Relaxed structures from a DFT study of the 90° Shockley partial in GaAs (F-43m)

They can include metastable forms and reference structures, such as a clean host or a free molecule. Learned potentials proposed many of the starting structures, and made any amorphous part.

A clean dipole's atoms and cell (144 As and 144 Ga atoms), relaxed in r2SCAN:
288
Lattice="19.5086 -19.7059 0.1351 22.0488 19.7059 0.2222 0 0 8.0168" pbc="T T T"
As 10.925 -10.241 0.117
Ga 13.26 -9.402 0.118
Ga 8.549 -6.117 0.102
As 8.467 -3.663 0.107
Ga 3.772 -2.878 0.093
Ga 1.106 0.41 0.143
As 20.337 -16.836 0.213
Ga 22.627 -16.017 0.208
As 22.534 -13.562 0.185
As 15.615 -13.514 0.164
Ga 17.935 -12.703 0.172
As 17.906 -10.243 0.152
Ga 20.224 -9.436 0.158
As 3.44 -0.425 0.181
Ga 7.899 0.387 0.155
As 25.982 9.424 0.245
As 19.045 9.466 0.186
Ga 14.46 10.216 0.151
Ga 21.347 10.28 0.213
As 14.433 12.658 0.194
As 21.306 12.735 0.249
Ga 16.697 13.535 0.228
Ga 30.651 3.579 0.346
As 30.642 6.076 0.33
Ga 28.308 10.25 0.298
As 28.283 12.717 0.303
Ga 23.616 13.546 0.272
As 23.509 16.001 0.3
Ga 18.862 16.84 0.296
As 36.101 -3.712 0.42
Ga 31.598 -3.076 0.417
Ga 13.894 0.617 0.371
As 35.452 2.892 0.435
Ga 37.769 3.734 0.426
Ga 32.969 6.978 0.361
As 38.067 -0.406 0.493
Ga 35.729 0.437 0.553
As 31.187 -0.662 0.811
Ga 11.649 0.602 1.401
As 28.858 -0.677 1.783
As 12.21 -3.564 1.955
Ga 24.319 0.431 2.031
As 10.996 2.927 1.987
Ga 6.516 3.737 2.042
Ga 8.739 6.989 2.024
As 14.423 -10.222 2.137
Ga 9.764 -9.383 2.118
As 9.781 -6.894 2.105
As 16.793 -6.946 2.146
Ga 19.127 -6.141 2.146
Ga 12.133 -6.044 2.051
As 26.057 -3.776 2.111
As 4.988 -3.683 2.104
As 19.267 -3.681 2.136
Ga 28.362 -3.084 2.08
Ga 21.602 -2.85 2.121
Ga 14.657 -2.801 2.089
As 21.967 -0.404 2.099
Ga 17.509 0.423 2.137
As 4.26 2.861 2.079
As 17.741 2.881 2.122
As 24.66 2.873 2.13
Ga 20.045 3.715 2.136
Ga 27.04 3.653 2.149
Ga 13.24 3.813 2.069
As 13.307 6.229 2.098
Ga 15.602 7.001 2.137
As 16.885 -16.809 2.214
Ga 19.192 -15.993 2.211
As 19.088 -13.539 2.18
As 25.961 -13.529 2.176
Ga 14.443 -12.691 2.164
Ga 21.393 -12.73 2.183
As 21.359 -10.274 2.164
As 28.226 -10.286 2.172
Ga 23.659 -9.462 2.172
Ga 30.54 -9.543 2.209
Ga 16.754 -9.409 2.154
As 30.533 -7.12 2.199
As 23.683 -7.01 2.151
Ga 25.985 -6.231 2.15
Ga 7.311 -2.801 2.153
As 15.217 -0.396 2.163
Ga 4.639 0.411 2.166
As 27.122 6.124 2.214
As 20.153 6.173 2.16
Ga 22.466 6.993 2.183
As 15.609 9.44 2.16
As 22.5 9.452 2.218
Ga 17.893 10.275 2.192
As 17.848 12.728 2.231
Ga 32.799 -6.27 2.335
As 7.019 -0.349 2.301
Ga 29.469 6.936 2.317
As 29.496 9.425 2.31
Ga 24.821 10.265 2.25
As 24.795 12.728 2.279
Ga 20.139 13.551 2.254
Ga 27.116 13.561 2.311
As 20.021 16.005 2.295
Ga 22.313 16.825 2.303
As 21.998 19.282 2.346
As 32.743 -3.829 2.412
Ga 34.959 -2.885 2.433
As 31.917 2.809 2.397
Ga 34.251 3.703 2.425
As 34.166 6.167 2.375
Ga 39.184 0.436 2.491
As 34.602 -0.43 2.591
Ga 32.237 0.379 2.715
As 11.761 -0.363 3.734
Ga 27.829 0.378 3.879
Ga 11.166 -2.748 4.015
As 25.455 -0.433 3.998
Ga 9.884 3.783 4.015
As 9.882 6.213 4.021
As 10.927 -10.243 4.125
Ga 13.252 -9.371 4.128
As 20.267 -6.98 4.147
As 13.276 -6.885 4.096
Ga 22.577 -6.158 4.149
Ga 15.633 -6.098 4.144
Ga 8.629 -6.002 4.113
As 29.391 -3.963 4.113
As 22.712 -3.697 4.121
As 15.744 -3.633 4.144
As 8.667 -3.497 4.121
Ga 3.743 -2.887 4.095
Ga 25.027 -2.875 4.106
Ga 18.126 -2.837 4.136
As 3.415 -0.431 4.114
Ga 1.092 0.413 4.107
Ga 20.863 0.434 4.133
As 28.233 2.803 4.147
As 14.311 2.87 4.06
As 21.176 2.884 4.138
As 7.599 2.982 4.071
Ga 16.604 3.695 4.12
Ga 23.514 3.71 4.142
As 16.71 6.152 4.138
Ga 12.174 6.993 4.097
As 12.174 9.415 4.094
As 20.342 -16.833 4.216
Ga 22.635 -16.013 4.217
As 22.534 -13.561 4.191
As 15.618 -13.521 4.172
Ga 17.937 -12.708 4.181
Ga 24.825 -12.747 4.191
As 24.785 -10.299 4.176
As 17.909 -10.25 4.158
Ga 27.08 -9.512 4.177
Ga 20.225 -9.44 4.165
As 27.079 -7.077 4.163
Ga 29.387 -6.376 4.189
As 18.516 -0.395 4.188
Ga 14.062 0.398 4.15
As 23.624 6.17 4.185
Ga 19.005 6.987 4.165
Ga 25.961 6.975 4.218
As 19.032 9.445 4.195
Ga 14.464 10.226 4.163
Ga 21.335 10.267 4.222
As 14.436 12.665 4.204
Ga 16.701 13.54 4.238
As 30.643 6.074 4.338
As 26.004 9.447 4.253
Ga 28.336 10.29 4.306
As 21.295 12.724 4.257
As 28.344 12.777 4.312
Ga 23.603 13.536 4.28
As 23.488 15.991 4.306
Ga 18.867 16.843 4.306
As 36.104 -3.708 4.43
Ga 31.595 -3.078 4.425
Ga 8.07 0.591 4.386
As 35.451 2.891 4.444
Ga 30.651 3.578 4.354
Ga 37.769 3.729 4.435
Ga 32.972 6.976 4.369
As 38.072 -0.404 4.513
Ga 35.731 0.436 4.568
As 31.183 -0.663 4.82
Ga 10.311 0.589 5.43
As 28.853 -0.677 5.79
Ga 24.347 0.431 6.034
As 10.966 2.909 6
Ga 8.741 6.975 6.037
As 14.424 -10.225 6.133
Ga 9.764 -9.385 6.12
As 16.8 -6.958 6.136
As 9.781 -6.897 6.119
Ga 19.132 -6.147 6.146
Ga 12.129 -6.043 6.116
As 26.055 -3.772 6.121
As 4.962 -3.709 6.09
As 19.276 -3.69 6.126
As 12.197 -3.558 6.111
Ga 28.362 -3.085 6.088
Ga 21.611 -2.858 6.122
Ga 7.271 -2.819 6.101
As 22.009 -0.415 6.1
Ga 4.455 0.4 6.148
As 4.252 2.864 6.092
As 17.716 2.878 6.133
As 24.667 2.874 6.14
Ga 6.52 3.735 6.098
Ga 13.257 3.705 6.074
Ga 20.033 3.704 6.139
As 13.292 6.154 6.092
Ga 15.582 6.975 6.139
As 16.888 -16.811 6.224
Ga 19.194 -15.996 6.219
As 19.09 -13.539 6.191
As 25.956 -13.531 6.211
Ga 14.442 -12.692 6.166
Ga 21.395 -12.731 6.194
As 21.359 -10.274 6.174
As 28.227 -10.296 6.183
Ga 23.658 -9.461 6.173
Ga 30.534 -9.534 6.223
Ga 16.756 -9.417 6.156
As 30.53 -7.114 6.21
As 23.681 -7.008 6.157
Ga 25.984 -6.228 6.159
Ga 14.612 -2.772 6.168
As 6.737 -0.409 6.19
Ga 17.328 0.433 6.186
Ga 27.043 3.656 6.156
As 27.123 6.126 6.222
As 20.147 6.165 6.168
Ga 22.461 6.987 6.188
As 15.602 9.422 6.165
As 22.496 9.445 6.224
Ga 17.888 10.267 6.199
As 17.848 12.723 6.239
Ga 32.798 -6.269 6.344
As 14.934 -0.326 6.304
Ga 29.469 6.938 6.323
As 29.495 9.426 6.318
Ga 24.815 10.255 6.254
As 24.784 12.716 6.281
Ga 27.103 13.543 6.306
Ga 20.14 13.551 6.264
As 20.026 16.007 6.306
Ga 22.32 16.83 6.317
As 32.743 -3.828 6.42
Ga 34.958 -2.885 6.441
As 31.916 2.809 6.406
Ga 34.25 3.703 6.434
As 34.165 6.167 6.385
As 22.043 19.292 6.359
Ga 39.212 0.435 6.503
As 34.595 -0.431 6.599
Ga 32.233 0.379 6.723
As 10.192 -0.39 7.743
Ga 27.828 0.378 7.894
Ga 10.782 -2.777 8.016
As 25.452 -0.432 8.017
Ga 9.897 3.757 8.015
As 9.874 6.19 8.042
As 13.307 -6.931 8.101
Ga 15.656 -6.129 8.14
As 29.394 -3.96 8.123
As 15.801 -3.674 8.124
As 22.705 -3.697 8.135
Ga 18.161 -2.855 8.134
Ga 25.022 -2.874 8.117
As 18.55 -0.414 8.123
Ga 20.881 0.432 8.099
As 7.652 2.868 8.082
As 21.169 2.882 8.142
As 14.386 2.995 8.112
Ga 23.507 3.705 8.147
Ga 16.662 3.766 8.136
As 16.736 6.204 8.149
Ga 12.172 6.966 8.089
As 12.173 9.395 8.092
Ga 24.815 -12.717 8.2
As 24.78 -10.279 8.184
Ga 27.081 -9.507 8.182
As 27.08 -7.074 8.169
As 20.261 -6.976 8.159
Ga 29.388 -6.372 8.2
Ga 22.575 -6.159 8.16
As 28.233 2.803 8.156
As 23.614 6.161 8.192
Ga 19.027 7.016 8.172
Ga 25.949 6.959 8.227

A clean dipole's atoms and cell (144 As and 144 Ga atoms), relaxed in r2SCAN:
288
Lattice="19.5217 -19.6996 -0.1162 22.0459 19.6996 -0.1971 0 0 8.0168" pbc="T T T"
As 39.543 -0.406 -0.294
As 36.917 2.9 -0.274
Ga 34.472 7.035 -0.256
As 26.234 -10.259 -0.173
As 28.528 -7.038 -0.204
Ga 30.823 -6.272 -0.171
Ga 32.224 3.709 -0.209
As 32.154 6.171 -0.226
Ga 27.421 6.973 -0.17
As 27.465 9.447 -0.184
Ga 22.794 10.256 -0.185
Ga 29.795 10.312 -0.214
As 22.763 12.716 -0.174
Ga 25.079 13.535 -0.177
As 18.037 16.003 -0.162
As 24.979 15.991 -0.165
Ga 20.317 16.834 -0.168
As 21.804 -16.833 -0.078
Ga 17.19 -15.981 -0.085
As 23.991 -13.551 -0.12
As 17.082 -13.526 -0.095
Ga 19.396 -12.721 -0.111
Ga 26.266 -12.697 -0.14
As 12.403 -10.191 -0.059
As 30.802 -3.839 -0.087
As 29.896 2.842 -0.092
As 13.607 9.444 -0.108
As 7.762 -6.901 -0.008
Ga 10.092 -5.969 -0.026
As 10.122 -3.465 0.014
Ga 5.244 -2.859 0.037
As 9.031 2.972 0.024
Ga 4.566 3.695 0.035
Ga 2.572 0.409 0.105
As 4.9 -0.413 0.19
Ga 30.512 0.457 0.2
Ga 9.514 0.587 0.523
Ga 11.859 0.607 1.38
Ga 33.89 0.408 1.628
Ga 34.24 -6.212 1.743
As 34.162 -3.771 1.735
Ga 36.412 -2.881 1.735
As 16.467 -0.4 1.668
As 23.466 -0.424 1.682
As 36.187 -0.415 1.704
Ga 18.802 0.425 1.723
Ga 25.858 0.423 1.652
Ga 40.665 0.425 1.73
Ga 35.745 3.735 1.747
As 22.815 -10.273 1.849
As 29.679 -10.25 1.78
Ga 25.109 -9.445 1.831
As 18.254 -6.97 1.831
As 25.129 -6.995 1.809
As 31.956 -7.029 1.835
Ga 20.575 -6.158 1.816
Ga 27.428 -6.191 1.796
As 20.705 -3.697 1.784
As 27.495 -3.734 1.786
As 13.715 -3.618 1.802
Ga 23.024 -2.864 1.777
Ga 16.099 -2.839 1.786
As 33.433 2.847 1.772
As 19.139 2.872 1.784
As 26.172 2.859 1.75
As 12.348 2.989 1.833
Ga 14.635 3.742 1.796
Ga 21.467 3.708 1.784
As 28.602 6.11 1.823
As 14.722 6.186 1.846
As 21.589 6.164 1.809
Ga 17.013 6.994 1.825
Ga 23.916 6.977 1.808
Ga 30.94 6.972 1.783
As 17.037 9.444 1.849
As 23.96 9.438 1.82
As 30.956 9.459 1.786
Ga 19.332 10.268 1.831
Ga 26.286 10.261 1.824
As 19.294 12.724 1.841
As 26.27 12.726 1.826
Ga 21.594 13.541 1.831
As 21.484 15.998 1.836
Ga 23.783 16.818 1.841
As 18.356 -16.814 1.919
Ga 20.658 -15.998 1.919
As 13.598 -13.505 1.941
As 20.552 -13.544 1.895
Ga 15.924 -12.691 1.912
Ga 22.852 -12.729 1.88
As 15.893 -10.231 1.889
Ga 18.218 -9.428 1.865
Ga 13.612 -6.08 1.853
Ga 28.575 3.626 1.865
Ga 10.165 7.027 1.881
Ga 12.457 10.234 1.902
Ga 11.228 -9.349 1.954
As 11.252 -6.859 1.963
Ga 6.545 -6.111 2.004
As 6.483 -3.652 2.028
Ga 29.805 -2.998 1.973
As 5.693 2.87 2.046
Ga 7.934 3.779 2.02
As 7.881 6.214 1.979
Ga 8.801 -2.725 2.063
As 1.433 -0.423 2.09
Ga 6.031 0.418 2.212
As 30.376 -0.61 2.478
As 8.363 -0.324 2.467
As 32.67 -0.595 3.498
As 12.998 -0.308 3.452
As 26.742 -0.468 3.722
As 19.95 -0.415 3.709
As 39.572 -0.407 3.748
Ga 15.35 0.426 3.657
Ga 22.3 0.426 3.691
Ga 37.251 0.451 3.723
As 36.942 2.906 3.738
As 26.232 -10.267 3.833
Ga 28.531 -9.485 3.784
As 28.527 -7.061 3.784
As 21.701 -6.993 3.821
Ga 24.002 -6.176 3.808
Ga 17.108 -6.14 3.833
As 17.24 -3.683 3.792
As 24.102 -3.718 3.786
Ga 33.039 -3.015 3.757
Ga 19.584 -2.861 3.782
Ga 26.405 -2.924 3.788
Ga 12.577 -2.72 3.805
As 15.707 2.877 3.793
As 22.629 2.872 3.774
Ga 32.143 3.593 3.779
Ga 18.013 3.697 3.79
Ga 24.999 3.672 3.784
As 25.089 6.139 3.803
As 32.1 6.093 3.775
As 18.135 6.156 3.824
Ga 27.437 6.946 3.835
Ga 20.44 6.985 3.816
Ga 34.434 6.992 3.751
As 20.479 9.444 3.833
As 27.47 9.43 3.825
Ga 22.791 10.261 3.824
Ga 29.794 10.314 3.797
As 22.762 12.72 3.833
Ga 25.077 13.539 3.831
As 24.978 15.995 3.842
Ga 20.321 16.83 3.846
As 21.799 -16.835 3.929
Ga 17.207 -15.972 3.926
As 23.988 -13.555 3.887
As 17.093 -13.519 3.914
Ga 19.405 -12.714 3.897
Ga 26.263 -12.703 3.864
As 19.367 -10.258 3.869
As 12.385 -10.221 3.949
Ga 14.726 -9.405 3.894
Ga 21.675 -9.45 3.85
As 14.764 -6.938 3.858
Ga 30.813 -6.282 3.869
As 29.694 2.78 3.916
Ga 11.273 3.851 3.865
As 11.3 6.269 3.877
Ga 13.603 7.011 3.857
As 13.607 9.445 3.892
Ga 15.896 10.261 3.858
As 15.859 12.709 3.871
Ga 18.144 13.54 3.851
As 18.041 15.995 3.853
As 7.761 -6.9 4.002
Ga 10.092 -5.968 3.983
As 30.787 -3.852 3.995
As 10.121 -3.465 4.024
Ga 5.244 -2.858 4.044
As 9.032 2.974 4.034
Ga 4.562 3.692 4.042
Ga 2.565 0.407 4.104
As 4.896 -0.413 4.193
Ga 28.99 0.409 4.22
Ga 9.512 0.589 4.535
Ga 11.854 0.607 5.391
Ga 33.654 0.436 5.634
Ga 36.41 -2.864 5.734
As 16.491 -0.401 5.67
As 23.301 -0.422 5.743
As 36.034 -0.409 5.658
Ga 18.839 0.422 5.72
Ga 25.601 0.411 5.679
Ga 40.702 0.428 5.748
Ga 35.744 3.729 5.737
As 29.672 -10.235 5.793
Ga 25.088 -9.481 5.836
As 31.971 -7.057 5.843
As 18.252 -6.973 5.84
As 25.087 -7.046 5.813
Ga 27.391 -6.32 5.791
Ga 20.572 -6.161 5.823
Ga 34.237 -6.199 5.769
As 27.395 -3.907 5.775
As 20.693 -3.703 5.792
As 34.167 -3.748 5.777
As 13.718 -3.618 5.81
Ga 23.009 -2.876 5.785
Ga 16.104 -2.838 5.793
As 26.134 2.831 5.81
As 19.145 2.871 5.786
As 33.406 2.879 5.763
As 12.349 2.987 5.842
Ga 14.633 3.747 5.806
Ga 21.474 3.699 5.783
As 21.592 6.158 5.811
Ga 17.013 6.993 5.832
Ga 23.919 6.973 5.808
Ga 30.939 6.96 5.792
As 23.96 9.436 5.823
As 30.956 9.451 5.792
Ga 19.332 10.267 5.842
Ga 26.285 10.26 5.825
As 26.269 12.726 5.831
Ga 21.596 13.539 5.841
As 21.487 15.994 5.847
As 18.36 -16.815 5.932
Ga 20.659 -16.001 5.931
As 13.592 -13.509 5.946
As 20.548 -13.55 5.905
Ga 15.921 -12.694 5.915
Ga 22.845 -12.741 5.889
As 22.798 -10.293 5.857
As 15.892 -10.234 5.897
Ga 18.217 -9.431 5.872
Ga 13.612 -6.08 5.86
Ga 28.556 3.62 5.911
As 28.595 6.105 5.865
As 14.719 6.192 5.855
Ga 10.161 7.038 5.892
As 17.038 9.442 5.854
Ga 12.462 10.213 5.91
As 19.296 12.722 5.852
Ga 23.786 16.816 5.852
Ga 11.226 -9.352 5.96
As 11.252 -6.86 5.97
Ga 6.544 -6.11 6.013
As 6.481 -3.652 6.037
Ga 29.605 -3.029 6.002
Ga 7.933 3.782 6.029
As 7.879 6.217 5.988
Ga 8.799 -2.725 6.072
As 1.455 -0.424 6.107
As 5.692 2.871 6.054
Ga 6.023 0.418 6.219
As 29.104 -0.626 6.537
As 8.357 -0.325 6.475
As 26.805 -0.617 7.537
As 13.003 -0.308 7.456
As 32.738 -0.459 7.684
As 19.923 -0.412 7.75
Ga 15.358 0.426 7.655
Ga 37.2 0.441 7.676
Ga 28.53 -9.467 7.808
As 21.688 -7.008 7.831
Ga 23.99 -6.208 7.819
Ga 17.112 -6.134 7.842
As 24.065 -3.76 7.796
As 17.241 -3.679 7.802
Ga 26.361 -3.018 7.761
Ga 19.584 -2.86 7.796
Ga 33.014 -2.924 7.767
Ga 12.579 -2.72 7.812
Ga 22.252 0.437 7.762
As 15.711 2.876 7.798
As 22.605 2.88 7.795
Ga 18.019 3.697 7.797
Ga 24.962 3.698 7.789
As 18.136 6.157 7.831
As 25.077 6.158 7.816
Ga 20.443 6.981 7.821
As 20.481 9.44 7.841
As 19.359 -10.266 7.879
Ga 21.667 -9.461 7.861
Ga 14.738 -9.388 7.902
As 14.771 -6.926 7.867
Ga 11.272 3.849 7.87
As 11.3 6.265 7.881
Ga 13.602 7.01 7.871
Ga 15.899 10.25 7.863
As 15.867 12.692 7.874
Ga 18.143 13.546 7.856

A clean dipole's atoms and cell (144 As and 144 Ga atoms), relaxed in r2SCAN:
288
Lattice="19.4179 -19.7021 0.0129 22.1756 19.7021 -0.034 0 0 8.0168" pbc="T T T"
As 21.732 -16.832 0.01
As 23.94 -13.559 0.003
As 12.344 -10.196 0.006
Ga 21.617 -9.456 -0.001
As 28.499 -7.062 0.012
As 7.643 -6.982 0.011
As 21.64 -7.002 -0.001
Ga 23.952 -6.221 -0.002
Ga 9.958 -6.106 0.006
As 24.037 -3.771 -0.004
As 9.89 -3.652 0.009
Ga 5.198 -2.878 0.014
Ga 33 -2.927 -0.006
Ga 2.571 0.409 0.042
As 22.665 2.878 -0.013
Ga 4.604 3.689 -0.005
Ga 32.274 3.705 0.017
Ga 18.156 3.789 -0.014
As 25.135 6.143 -0.007
As 18.237 6.228 -0.013
As 32.217 6.165 -0.008
Ga 27.475 6.945 0.031
Ga 20.539 7.019 -0.016
Ga 34.535 7.034 -0.024
As 13.669 9.443 0.009
As 27.511 9.412 0.004
As 20.562 9.469 -0.014
Ga 15.963 10.255 -0.014
Ga 22.873 10.267 -0.014
Ga 29.836 10.253 -0.015
As 15.937 12.699 -0.014
As 22.839 12.725 -0.019
Ga 25.153 13.532 -0.015
Ga 18.215 13.553 -0.022
As 25.061 15.989 -0.023
Ga 30.79 -6.277 0.067
As 30.786 -3.845 0.147
As 4.898 -0.424 0.088
Ga 9.356 0.396 0.058
As 29.946 2.836 0.125
Ga 15.348 0.649 0.247
Ga 30.53 0.45 0.425
Ga 13.108 0.625 1.292
As 13.628 -3.551 1.844
Ga 13.541 -6.029 1.935
As 23.47 -0.427 1.929
As 36.204 -0.41 1.944
Ga 25.872 0.409 1.885
Ga 33.907 0.405 1.864
As 12.486 2.952 1.893
Ga 10.242 6.992 1.946
As 18.277 -16.802 2.002
Ga 20.585 -15.991 2.009
As 13.534 -13.504 2.013
As 20.491 -13.536 2.005
Ga 15.856 -12.67 2.008
Ga 22.797 -12.732 2.004
As 22.767 -10.276 2.002
As 29.647 -10.282 1.988
As 15.829 -10.203 1.999
Ga 25.07 -9.466 2.006
Ga 11.169 -9.364 2.016
Ga 18.158 -9.401 2.007
As 25.095 -7.014 2.005
As 11.19 -6.878 2.006
As 18.193 -6.937 2.011
Ga 27.398 -6.215 2.011
Ga 34.209 -6.21 1.998
Ga 6.477 -6.143 2.024
Ga 20.525 -6.144 2.005
As 27.477 -3.755 2.007
As 34.146 -3.769 1.982
As 6.412 -3.681 2.024
As 20.662 -3.682 2.007
Ga 22.996 -2.866 1.995
Ga 36.398 -2.877 1.989
Ga 16.07 -2.782 1.968
As 1.397 -0.425 2.008
As 16.651 -0.378 2.045
Ga 18.937 0.444 2.008
Ga 40.668 0.435 1.961
As 26.223 2.844 1.963
As 33.483 2.847 2
As 5.746 2.863 1.998
As 19.23 2.898 1.991
Ga 8.002 3.741 1.957
Ga 21.546 3.72 1.995
Ga 35.796 3.739 1.984
Ga 14.729 3.845 1.962
As 28.664 6.094 2.028
As 7.952 6.179 1.971
As 21.663 6.176 1.994
As 14.803 6.263 1.999
Ga 17.102 7.034 1.993
Ga 23.987 6.976 2
Ga 31.002 6.957 1.998
As 24.027 9.437 1.996
As 31.024 9.44 1.99
As 17.111 9.476 1.997
Ga 12.523 10.23 2.016
Ga 26.351 10.248 2.009
Ga 19.407 10.287 1.99
As 19.368 12.74 1.985
As 26.332 12.714 1.995
Ga 21.668 13.548 1.981
As 21.564 16.003 1.97
Ga 23.862 16.818 1.973
As 31.924 -7.034 2.074
Ga 8.737 -2.795 2.059
Ga 6.101 0.412 2.073
Ga 28.626 3.61 2.082
Ga 29.787 -3.006 2.203
As 8.477 -0.341 2.205
As 30.383 -0.619 2.702
As 13.214 -0.348 3.623
As 32.674 -0.595 3.731
Ga 12.591 -2.73 3.905
As 26.762 -0.488 3.948
Ga 11.374 3.797 3.928
As 11.383 6.228 3.945
As 21.732 -16.831 4.012
Ga 17.128 -15.962 4.01
As 23.937 -13.562 4.008
As 17.027 -13.506 4.008
Ga 19.343 -12.704 4.01
Ga 26.231 -12.748 4.001
As 26.198 -10.304 4.004
As 12.328 -10.227 4.013
As 19.311 -10.247 4.005
Ga 28.498 -9.516 3.991
Ga 14.655 -9.358 3.996
Ga 21.626 -9.449 4.005
As 28.497 -7.087 4.002
As 21.658 -6.992 4.003
As 7.703 -6.922 4.022
As 14.68 -6.873 3.975
Ga 23.967 -6.188 4.002
Ga 17.035 -6.087 4.012
Ga 10.038 -5.991 4.018
As 24.081 -3.729 3.997
As 17.15 -3.62 4.019
As 10.09 -3.488 4.025
Ga 33.021 -3.017 4.002
Ga 5.168 -2.886 4.014
Ga 26.39 -2.942 4.009
Ga 19.528 -2.829 4.002
As 4.868 -0.429 4.015
As 19.965 -0.39 4.036
As 39.588 -0.398 3.989
Ga 2.547 0.409 3.997
Ga 15.513 0.425 4.036
Ga 22.325 0.427 3.959
Ga 37.269 0.456 3.965
As 15.795 2.898 3.952
As 22.695 2.871 3.988
As 36.992 2.913 3.976
As 9.087 2.994 3.984
Ga 32.192 3.587 4.005
Ga 4.609 3.69 4.002
Ga 18.093 3.719 3.988
Ga 25.062 3.663 3.995
As 25.157 6.132 3.997
As 32.164 6.085 3.993
As 18.209 6.176 3.994
Ga 27.502 6.934 4.036
Ga 13.669 7.035 4.003
Ga 20.513 6.996 3.996
Ga 34.5 6.989 3.982
As 27.538 9.417 4.012
As 13.671 9.464 4.019
As 20.547 9.453 3.995
Ga 15.964 10.277 4.002
Ga 22.858 10.26 3.995
Ga 29.863 10.295 3.995
As 15.933 12.722 4.001
As 22.826 12.718 3.988
Ga 25.139 13.528 3.992
Ga 18.219 13.552 3.992
As 18.13 16.006 3.981
As 25.038 15.984 3.981
Ga 20.412 16.84 3.978
Ga 30.779 -6.29 4.104
As 29.743 2.763 4.134
As 30.768 -3.858 4.227
Ga 9.532 0.598 4.293
Ga 29.009 0.397 4.451
Ga 11.773 0.6 5.33
As 36.044 -0.404 5.897
Ga 25.639 0.402 5.906
Ga 33.669 0.435 5.868
As 12.457 2.915 5.907
As 18.283 -16.805 6.016
Ga 20.587 -15.996 6.019
As 13.527 -13.508 6.018
As 20.488 -13.542 6.017
Ga 15.852 -12.675 6.004
Ga 22.793 -12.745 6.015
As 22.749 -10.295 6.011
As 29.641 -10.275 6.003
As 15.829 -10.209 5.995
Ga 25.049 -9.5 6.004
Ga 11.168 -9.368 6.015
Ga 18.16 -9.411 6.006
As 25.052 -7.063 6.007
As 18.198 -6.952 6.001
As 11.189 -6.882 6.019
Ga 27.36 -6.34 6.007
Ga 6.462 -6.159 6.018
Ga 20.527 -6.154 6.004
Ga 34.205 -6.196 6.025
Ga 13.538 -6.026 5.997
As 27.377 -3.924 5.999
As 6.385 -3.705 6.009
As 20.66 -3.696 5.996
As 34.151 -3.745 6.023
As 13.616 -3.541 6
Ga 22.989 -2.885 5.997
Ga 36.395 -2.86 5.987
Ga 8.697 -2.812 6.006
Ga 16.029 -2.75 6.046
As 1.465 -0.416 6.03
As 23.346 -0.435 5.983
Ga 18.793 0.45 6.048
Ga 40.732 0.436 5.984
As 26.192 2.82 6.023
As 5.736 2.867 6.01
As 19.21 2.893 5.997
As 33.454 2.88 5.992
Ga 8.005 3.74 6.013
Ga 14.742 3.739 5.968
Ga 21.541 3.699 5.988
Ga 35.794 3.733 5.973
As 7.946 6.18 6.007
As 14.786 6.192 5.994
As 21.66 6.162 5.995
Ga 31.003 6.947 6.005
Ga 10.239 6.99 5.962
Ga 17.081 7.006 5.995
Ga 23.985 6.965 5.996
As 24.022 9.427 5.996
As 31.023 9.434 5.996
As 17.105 9.455 5.999
Ga 12.523 10.219 6.029
Ga 26.346 10.238 6.006
Ga 19.402 10.277 5.999
As 19.37 12.732 5.995
As 26.321 12.702 5.994
Ga 21.671 13.546 5.993
As 21.572 16.002 5.984
Ga 23.872 16.821 5.99
As 31.937 -7.055 6.084
As 8.191 -0.399 6.092
Ga 5.909 0.401 6.053
Ga 28.61 3.612 6.125
As 28.659 6.094 6.069
Ga 29.588 -3.043 6.233
As 16.39 -0.305 6.182
As 29.113 -0.638 6.771
As 11.645 -0.376 7.643
As 26.816 -0.634 7.77
Ga 12.205 -2.765 7.911
As 32.753 -0.461 7.919
Ga 37.216 0.446 7.913
Ga 11.386 3.77 7.919
Ga 17.111 -15.965 8.015
As 17.013 -13.506 8.015
Ga 19.333 -12.706 8.019
Ga 26.223 -12.713 8.014
As 26.195 -10.276 8.014
As 19.3 -10.247 8.017
Ga 28.499 -9.495 8.012
Ga 14.676 -9.373 8.002
As 14.717 -6.907 7.98
Ga 17.063 -6.113 8.008
As 17.209 -3.659 8.001
Ga 26.34 -3.034 7.984
Ga 19.564 -2.848 8.007
As 19.973 -0.407 8.006
As 39.555 -0.398 7.953
Ga 22.295 0.438 7.989
As 9.139 2.877 7.995
As 36.968 2.907 7.98
As 15.874 3.023 8.001
Ga 25.018 3.685 7.998
As 11.375 6.203 7.958
Ga 13.666 7.008 7.998
As 18.122 16.01 7.982
Ga 20.403 16.841 7.98
